Relaxed point defects in KAlTe2 (I4/mcm)

Each is one defect in a periodic cell, named by the atoms that it adds and removes. Nearby atoms may have rearranged, and its site needn't be the most stable one. Unless it was free, the lattice is the bulk crystal's, which may come from another functional.

K in place of one Te atom (Al12K13Te23, charge +2, atomic moments summing to 0.4 μB), relaxed in r2SCAN:
48
Lattice="4.3365 4.3365 10.4548 -4.3365 -4.3365 10.4548 8.673 -8.673 0" pbc="T T T"
K 4.256 -4.215 1.714
K 0.12 -0.084 1.714
Te 5.83 -7.184 3.483
Te 3.015 -1.32 3.463
Al 4.367 -8.642 5.218
Al 0.061 -4.278 5.217
K 4.37 -4.237 5.215
K 0.094 0.028 5.219
Te 5.731 -10.122 6.946
Te 1.483 -2.863 6.935
Te 2.903 -7.27 6.956
Te 5.839 -1.338 6.959
Te 3.003 1.502 6.958
Te 7.331 -5.67 7.071
Al 3.36 -9.65 7.935
K 4.327 -4.04 8.639
K 0.294 -0.013 8.637
Al 0.099 -4.241 8.711
Al 4.438 0.099 8.688
Al 8.76 -4.247 8.764
Te 10.116 -5.751 10.45
Te 7.265 -2.88 10.448
Te 5.835 1.49 10.447
Te 2.798 -10.208 10.45
K 5.205 -7.787 10.455
Te 1.543 -5.663 10.453
Te -1.314 -2.788 10.453
Te 3.037 -1.293 10.455
Al 8.75 -4.256 12.128
Al 0.096 -4.244 12.196
Al 4.439 0.102 12.215
K 4.328 -4.04 12.264
K 0.292 -0.015 12.268
Al 3.353 -9.655 12.967
Te 7.33 -5.669 13.84
Te 5.837 -1.338 13.945
Te 3.003 1.502 13.947
Te 5.717 -10.133 13.961
Te 2.891 -7.284 13.955
Te 1.484 -2.865 13.965
Al 4.361 -8.648 15.688
Al 0.063 -4.276 15.689
K 4.374 -4.234 15.691
K 0.1 0.029 15.687
Te 5.839 -7.178 17.399
Te 3.016 -1.32 17.45
K 4.267 -4.216 19.188
K 0.118 -0.078 19.188

Al in place of one Te atom (Al13K12Te23, charge +1), relaxed in r2SCAN:
48
Lattice="4.3365 4.3365 10.4548 -4.3365 -4.3365 10.4548 8.673 -8.673 0" pbc="T T T"
K 4.34 -4.336 1.737
K 0.04 0.021 1.738
Te 5.728 -7.284 3.389
Te 2.985 -1.386 3.464
K 8.659 -8.678 5.206
K 4.286 -4.379 5.22
Al 0.015 -4.332 5.204
Al 8.609 -4.385 5.408
Te 2.781 -7.261 6.688
Te 5.738 -10.11 6.797
Te 1.445 -2.908 6.926
Te 5.755 -1.391 7.003
Te 2.935 1.437 6.966
Te 7.192 -5.83 7.098
Al 4.3 -8.58 8.292
K 4.315 -4.189 8.642
Al 0.102 -4.325 8.694
K 0.103 -0.046 8.66
Al 4.36 0.053 8.72
Al 8.645 -4.369 8.757
Te 3.166 -9.835 10.45
Al 4.89 -7.463 10.458
Te 1.561 -5.763 10.452
Te 10.092 -5.79 10.451
Te -1.313 -2.919 10.453
Te 7.224 -2.923 10.453
Te 2.941 -1.353 10.454
Te 5.778 1.458 10.451
Al 8.643 -4.374 12.146
Al 0.1 -4.328 12.211
K 0.099 -0.045 12.243
Al 4.361 0.054 12.185
K 4.317 -4.189 12.262
Al 4.29 -8.587 12.613
Te 7.189 -5.829 13.811
Te 5.756 -1.391 13.901
Te 2.936 1.436 13.939
Te 1.445 -2.908 13.971
Te 5.737 -10.111 14.108
Te 2.779 -7.261 14.217
Al 8.612 -4.383 15.495
K 8.66 -8.679 15.698
K 4.284 -4.379 15.685
Al 0.018 -4.329 15.7
Te 2.985 -1.385 17.449
Te 5.728 -7.283 17.507
K 4.343 -4.335 19.165
K 0.038 0.023 19.166

Al in place of one Te atom (Al13K12Te23, charge +3), relaxed in r2SCAN:
48
Lattice="4.3365 4.3365 10.4548 -4.3365 -4.3365 10.4548 8.673 -8.673 0" pbc="T T T"
K 0.156 -0.179 1.737
K 4.162 -4.22 1.753
Te 5.911 -7.128 3.395
Te 2.988 -1.368 3.513
Al 4.518 -8.571 5.235
Al 0.058 -4.289 5.203
K 4.377 -4.21 5.225
K 0.154 0.014 5.236
Te 5.83 -10.135 6.94
Te 2.962 -7.261 7.018
Te 7.413 -5.573 6.987
Te 1.469 -2.893 6.955
Te 5.823 -1.372 6.955
Te 2.975 1.466 6.966
Al 3.523 -9.625 7.941
Al 0.033 -4.282 8.649
K 4.407 -4.108 8.684
K 0.133 0.017 8.699
Al 4.377 0.024 8.698
Al 8.764 -4.254 8.815
Al 3.907 -7.304 10.305
Te 2.752 -10.067 10.448
Te 1.433 -5.749 10.443
Te 10.156 -5.731 10.47
Te -1.349 -2.908 10.453
Te 7.293 -2.848 10.464
Te 2.969 -1.367 10.459
Te 5.783 1.412 10.454
Al 8.761 -4.25 12.126
K 4.402 -4.166 12.22
K 0.121 0.015 12.215
Al 4.379 0.023 12.213
Al 0.032 -4.285 12.253
Al 3.567 -9.548 12.905
Te 2.956 -7.251 13.922
Te 1.472 -2.896 13.939
Te 2.975 1.466 13.939
Te 5.821 -10.132 13.978
Te 7.407 -5.57 13.955
Te 5.816 -1.383 13.954
Al 4.488 -8.581 15.676
Al 0.062 -4.285 15.7
K 4.38 -4.199 15.684
K 0.161 0.009 15.672
Te 2.987 -1.37 17.398
Te 5.905 -7.146 17.515
K 4.154 -4.226 19.162
K 0.153 -0.195 19.177

Al in place of one Te atom (Al13K12Te23, charge +5), loosely relaxed in r2SCAN:
48
Lattice="4.3365 4.3365 10.4548 -4.3365 -4.3365 10.4548 8.673 -8.673 0" pbc="T T T"
K 0.217 -0.256 1.699
K 3.973 -4.362 1.75
Al 7.82 -5.506 2.819
Te 5.853 -7.225 3.362
Te 3.052 -1.384 3.468
Al 4.447 -8.673 5.187
Al 0.043 -4.259 5.156
K 4.264 -4.278 5.224
K 0.177 -0.044 5.195
Te 5.861 -10.144 6.898
Te 2.939 -7.281 6.896
Te 7.459 -5.608 6.924
Te 1.476 -2.844 6.898
Te 5.823 -1.362 6.916
Te 2.985 1.488 6.921
Al 3.643 -9.494 7.943
Al -0.129 -4.103 8.451
K 4.436 -4.088 8.622
Al 4.388 0.041 8.659
K 0.163 0.061 8.652
Al 8.811 -4.262 8.765
Te 10.234 -5.732 10.384
Te 1.581 -5.481 10.427
Te -1.321 -2.887 10.439
Te 7.319 -2.874 10.385
Te 2.971 -1.342 10.408
Te 5.802 1.424 10.406
Te 2.955 -9.747 10.557
Al 2.839 -7.365 11.471
Al 8.756 -4.335 12.006
K 4.466 -3.961 12.199
K 0.215 0.048 12.158
Al 4.377 0.045 12.168
Al 0.057 -4.207 12.302
Te 7.404 -5.644 13.84
Te 5.934 -10.213 13.919
Te 1.506 -2.84 13.947
Te 5.78 -1.377 13.948
Te 2.977 1.497 13.898
Te 2.89 -7.38 14.039
K 4.374 -4.256 15.641
K 0.217 0.043 15.62
Al 0.081 -4.266 15.671
Al 4.917 -8.865 15.892
Te 2.98 -1.378 17.345
Te 5.956 -7.076 17.538
K 4.165 -4.186 19.124
K 0.181 -0.2 19.112

Al in place of one Te atom (Al13K12Te23, charge -1), relaxed in r2SCAN:
48
Lattice="4.3365 4.3365 10.4548 -4.3365 -4.3365 10.4548 8.673 -8.673 0" pbc="T T T"
K 8.606 -8.609 1.728
K 4.468 -4.333 1.739
Te 5.714 -7.323 3.451
Te 2.941 -1.416 3.48
K 8.62 -8.698 5.211
K 4.352 -4.405 5.225
Al 4.311 0.007 5.24
Al 8.635 -4.408 5.251
Te 5.767 -10.241 6.826
Te 2.958 -7.318 6.933
Te 1.387 -2.917 6.945
Te 7.18 -5.769 7.028
Te 5.754 -1.374 6.981
Te 2.892 1.419 6.984
Al 4.623 -8.661 8.713
K 8.56 -8.713 8.665
Al 0.005 -4.327 8.711
Al 8.591 -4.334 8.729
K 4.301 -4.181 8.667
Al 4.337 0.041 8.717
Te 3.022 -10.017 10.45
Al 5.459 -6.89 10.441
Te 5.745 1.453 10.449
Te 9.95 -5.826 10.454
Te 1.444 -5.717 10.454
Te -1.425 -2.914 10.452
Te 7.284 -2.807 10.45
Te 2.903 -1.344 10.457
K 8.558 -8.71 12.238
Al 4.609 -8.641 12.187
Al 0.002 -4.33 12.196
Al 8.588 -4.335 12.175
K 4.307 -4.192 12.236
Al 4.34 0.043 12.189
Te 7.19 -5.775 13.886
Te 5.755 -1.376 13.925
Te 2.894 1.417 13.921
Te 2.944 -7.316 13.981
Te 1.386 -2.916 13.953
Te 5.758 -10.225 14.07
K 8.617 -8.705 15.69
K 4.348 -4.401 15.682
Al 8.644 -4.408 15.657
Al 4.31 0.004 15.666
Te 5.71 -7.319 17.448
Te 2.944 -1.418 17.433
K 8.603 -8.611 19.174
K 4.471 -4.334 19.166

Al in place of one Te atom (Al13K12Te23, charge -3), loosely relaxed in r2SCAN:
48
Lattice="4.3365 4.3365 10.4548 -4.3365 -4.3365 10.4548 8.673 -8.673 0" pbc="T T T"
K 8.601 -8.516 1.747
K 4.513 -4.377 1.741
Te 5.684 -7.316 3.464
Te 2.888 -1.439 3.502
K 8.582 -8.646 5.238
K 4.345 -4.406 5.231
Al 8.616 -4.371 5.177
Al 4.299 -0.018 5.236
Te 5.735 -10.144 6.902
Te 2.858 -7.234 6.9
Te 7.23 -5.767 6.995
Te 1.354 -2.953 6.973
Te 5.725 -1.425 6.977
Te 2.9 1.406 6.985
K 8.52 -8.679 8.712
K 4.322 -4.457 8.705
Al -0.058 -4.365 8.732
Al 8.614 -4.378 8.743
Al 4.326 -0.002 8.718
Al 4.617 -8.382 9.01
Te 2.961 -10.043 10.449
Al 6.086 -6.915 10.439
Te 5.746 1.407 10.449
Te 1.381 -5.767 10.453
Te 10.132 -5.723 10.453
Te -1.475 -2.95 10.457
Te 7.29 -2.843 10.453
Te 2.907 -1.406 10.456
Al 4.618 -8.371 11.883
K 8.511 -8.672 12.194
K 4.336 -4.464 12.198
Al -0.06 -4.372 12.179
Al 8.607 -4.385 12.162
Al 4.329 0 12.188
Te 7.226 -5.765 13.924
Te 1.354 -2.957 13.929
Te 5.726 -1.421 13.931
Te 2.903 1.407 13.92
Te 5.728 -10.139 13.997
Te 2.865 -7.24 13.995
K 8.585 -8.656 15.665
K 4.333 -4.404 15.674
Al 8.62 -4.367 15.731
Al 4.297 -0.018 15.671
Te 5.686 -7.313 17.433
Te 2.886 -1.432 17.417
K 8.604 -8.517 19.155
K 4.509 -4.373 19.16

Al in place of one Te atom (Al13K12Te23, charge +2, atomic moments summing to 0.4 μB), relaxed in r2SCAN:
48
Lattice="4.3365 4.3365 10.4548 -4.3365 -4.3365 10.4548 8.673 -8.673 0" pbc="T T T"
K 0.078 -0.06 1.745
K 4.261 -4.345 1.754
Te 5.77 -7.272 3.426
Te 3.004 -1.398 3.489
K 4.327 -4.384 5.23
Al 0.046 -4.321 5.199
K 0.025 0.019 5.215
Al 8.661 -4.364 5.365
Te 2.801 -7.257 6.742
Te 5.77 -10.081 6.889
Te 1.488 -2.898 6.915
Te 5.795 -1.387 6.981
Te 2.962 1.448 6.954
Te 7.245 -5.794 7.069
Al 4.141 -8.761 8.344
Al 0.112 -4.314 8.619
K 4.401 -4.11 8.641
Al 8.701 -4.354 8.746
K 0.146 -0.017 8.677
Al 4.383 0.049 8.709
Te 2.947 -9.982 10.454
Al 4.01 -7.225 10.458
Te 1.563 -5.78 10.454
Te 10.13 -5.781 10.452
Te -1.251 -2.978 10.451
Te 7.269 -2.927 10.452
Te 2.975 -1.356 10.455
Te 5.799 1.445 10.45
Al 8.696 -4.359 12.156
K 0.141 -0.016 12.226
Al 4.385 0.051 12.196
Al 0.107 -4.317 12.284
K 4.401 -4.109 12.263
Al 4.132 -8.773 12.567
Te 7.239 -5.795 13.839
Te 5.794 -1.388 13.923
Te 2.961 1.449 13.95
Te 5.767 -10.09 14.017
Te 1.486 -2.899 13.981
Te 2.797 -7.257 14.162
Al 8.661 -4.363 15.538
K 4.324 -4.379 15.673
Al 0.048 -4.319 15.705
K 0.029 0.018 15.689
Te 3.006 -1.396 17.423
Te 5.774 -7.272 17.47
K 4.266 -4.348 19.148
K 0.076 -0.057 19.16

Al in place of one Te atom (Al13K12Te23, charge +4, atomic moments summing to 0.4 μB), relaxed in r2SCAN:
48
Lattice="4.3365 4.3365 10.4548 -4.3365 -4.3365 10.4548 8.673 -8.673 0" pbc="T T T"
K 4.076 -4.24 1.732
K 0.189 -0.247 1.709
Te 5.857 -7.211 3.357
Te 3.009 -1.373 3.515
Al 4.456 -8.646 5.207
Al 0.066 -4.271 5.179
K 4.315 -4.245 5.233
K 0.166 -0.012 5.221
Te 5.848 -10.157 6.899
Te 2.969 -7.258 6.93
Te 7.429 -5.56 6.908
Te 1.493 -2.877 6.931
Te 5.826 -1.394 6.933
Te 2.985 1.467 6.951
Al 3.629 -9.507 7.97
Al 0.006 -4.218 8.571
K 4.401 -4.177 8.677
Al 8.782 -4.248 8.747
K 0.152 0.035 8.666
Al 4.388 0.018 8.667
Te 10.197 -5.723 10.388
Te -1.32 -2.912 10.44
Te 7.308 -2.847 10.399
Te 2.976 -1.357 10.429
Te 5.79 1.415 10.413
Te 2.815 -9.821 10.502
Te 1.42 -5.693 10.489
Al 3.446 -7.284 11.191
Al 8.741 -4.306 12.02
K 4.442 -3.988 12.215
K 0.183 0.021 12.18
Al 4.384 0.039 12.181
Al 0.03 -4.244 12.302
Al 3.453 -9.795 13.133
Te 5.849 -10.162 13.943
Te 2.914 -7.322 13.929
Te 7.4 -5.616 13.866
Te 5.824 -1.356 13.939
Te 2.977 1.474 13.918
Te 1.498 -2.881 13.956
K 0.182 0.004 15.647
Al 4.648 -8.617 15.714
Al 0.077 -4.284 15.702
K 4.396 -4.208 15.663
Te 3.012 -1.372 17.374
Te 5.953 -7.112 17.512
K 4.158 -4.211 19.124
K 0.182 -0.197 19.133

Al in place of one K atom (Al13K11Te24, charge +2), relaxed in r2SCAN:
48
Lattice="4.3365 4.3365 10.4548 -4.3365 -4.3365 10.4548 8.673 -8.673 0" pbc="T T T"
K 4.245 -4.468 1.729
Te 2.456 -0.847 3.024
Te 5.596 -7.308 3.581
K 8.424 -8.67 5.05
K 4.145 -4.621 5.309
Al 8.436 -4.251 5.364
Te 5.448 -1.487 6.676
Te 1.367 -3.017 6.926
Te 2.827 1.492 6.926
Te 5.819 -10.198 7.005
Te 7.145 -5.787 6.994
Te 2.851 -7.557 7.239
K 8.76 -8.556 8.598
Al 0.085 -4.578 8.564
Al 4.237 -0.067 8.592
K 4.293 -4.328 8.725
Al 4.49 -8.894 8.835
Al 8.612 -4.413 8.76
Te -1.147 -2.705 10.305
Te 5.729 1.245 10.342
Te 2.88 -1.451 10.401
Te 5.774 -7.257 10.456
Te 1.389 -5.882 10.451
Te 10.074 -5.75 10.487
Te 7.206 -2.969 10.473
Te 3.476 -10.545 10.903
Al 0.178 -4.217 12.053
Al 4.301 -0.045 12.148
Al 5.709 -11.629 12.191
Al 8.626 -4.389 12.235
K 4.361 -4.315 12.189
K 0.135 0.13 12.19
Al 4.463 -8.487 12.321
Te 2.801 -7.28 13.929
Te 1.424 -2.909 13.905
Te 5.714 -1.469 13.909
Te 2.936 1.402 13.893
Te 7.22 -5.808 13.988
Te 5.969 -9.815 14.073
Al -0.218 -4.174 15.54
Al 4.266 -0.065 15.621
K 4.344 -4.375 15.653
Al 8.605 -4.447 15.79
K 0.126 0.079 15.778
Te 2.887 -1.531 17.39
Te 5.665 -7.313 17.457
K 4.058 -4.538 19.062
K 0.008 -0.25 19.341

One K vacancy (Al32K31Te64, charge -1), relaxed in r2SCAN:
127
Lattice="0 17.3461 0 -17.3461 0 0 -8.673 8.673 13.9397" pbc="T T T"
Te -14.353 1.452 0.02
Te -1.446 2.991 0.017
Te -2.93 7.265 0.002
Te -14.415 10.083 0.004
Te -15.901 14.354 0.015
Te -2.991 15.894 0.021
Al -8.668 4.345 1.736
K -4.348 4.347 1.743
Al -17.345 4.363 1.741
K -12.998 4.354 1.743
K -17.344 8.67 1.745
Al -13.003 8.675 1.75
K -8.67 8.67 1.741
Al -4.345 8.668 1.749
Al -17.347 12.983 1.741
K -13.003 13.004 1.744
Al -8.676 13.003 1.736
K -4.354 12.996 1.744
Al -12.985 17.347 1.744
K -8.671 17.344 1.739
Al -4.364 17.342 1.744
Te -7.262 2.932 3.483
Te -15.896 2.992 3.464
Te -18.758 5.782 3.49
Te -10.075 5.758 3.488
Te -14.41 7.269 3.5
Te -5.762 7.259 3.496
Te -11.583 10.087 3.49
Te -2.936 10.079 3.494
Te -15.933 11.565 3.49
Te -7.27 11.589 3.488
Te -18.797 14.353 3.464
Te -10.083 14.415 3.482
Te -14.355 15.902 3.472
Te -5.784 15.933 3.495
Te -11.564 18.763 3.488
Te -2.991 18.792 3.466
K -17.347 17.347 4.654
K -13.002 4.338 5.229
Al -8.669 4.338 5.233
K -4.33 4.33 5.223
Al -17.317 4.363 5.208
K -17.349 8.677 5.234
Al -12.997 8.68 5.241
Al -4.346 8.669 5.241
Al -17.376 12.981 5.208
K -13.007 13.009 5.223
Al -8.678 13.007 5.232
K -4.336 13.002 5.229
Al -12.979 17.322 5.212
K -8.677 17.35 5.226
Al -4.367 17.377 5.213
K -8.675 8.675 5.286
Te -15.949 14.413 6.926
Te -20.286 15.95 6.933
Te -14.406 18.747 6.934
Te -18.739 20.277 6.931
Te -15.924 5.767 6.979
Te -7.265 5.75 6.986
Te -20.277 7.253 6.976
Te -11.589 7.272 6.995
Te -14.413 10.095 6.977
Te -5.756 10.076 6.992
Te -18.767 11.579 6.983
Te -10.08 11.596 6.989
Te -7.259 14.421 6.969
Te -11.572 15.929 6.981
Te -5.775 18.767 6.984
Te -10.087 20.271 6.974
K -17.342 17.342 8.521
Al -21.682 8.662 8.733
K -17.342 8.67 8.712
Al -13.012 8.683 8.734
K -21.688 13.015 8.714
Al -17.332 13.008 8.69
K -13.009 13.016 8.714
Al -8.665 13.016 8.727
Al -21.689 17.339 8.698
K -8.669 17.342 8.712
Al -13.005 17.353 8.698
K -21.687 21.685 8.714
Al -17.355 21.684 8.691
K -13.01 21.684 8.713
Al -8.677 21.678 8.728
K -8.672 8.671 8.902
Te -14.438 7.249 10.447
Te -20.252 10.097 10.44
Te -15.922 11.607 10.45
Te -18.745 14.429 10.429
Te -10.092 14.447 10.442
Te -14.422 15.94 10.44
Te -20.269 18.754 10.436
Te -7.25 20.244 10.442
Te -15.943 20.263 10.432
Te -18.767 23.087 10.448
Te -23.085 7.28 10.498
Te -11.606 10.069 10.495
Te -7.275 11.613 10.491
Te -23.092 15.93 10.456
Te -11.598 18.762 10.452
Te -10.07 23.078 10.492
K -17.349 17.349 12.14
Al -13.035 8.644 12.217
Al -21.653 8.706 12.216
K -17.347 8.676 12.193
K -21.677 13.012 12.193
Al -17.341 13.02 12.184
K -13.005 13.005 12.2
Al -8.701 13.04 12.213
Al -13.01 17.344 12.192
K -8.676 17.348 12.2
Al -21.68 17.352 12.193
Al -8.644 21.649 12.212
K -21.683 21.684 12.2
Al -17.352 21.67 12.184
K -13.01 21.676 12.194
K -8.674 8.674 12.779
Te -14.456 10.083 13.935
Te -18.75 11.609 13.93
Te -15.932 14.436 13.93
Te -24.605 14.456 13.932
Te -20.261 15.944 13.937
Te -14.431 18.749 13.937
Te -10.087 20.234 13.935
Te -18.759 20.255 13.934
Te -15.941 23.083 13.927
Te -20.236 24.61 13.934
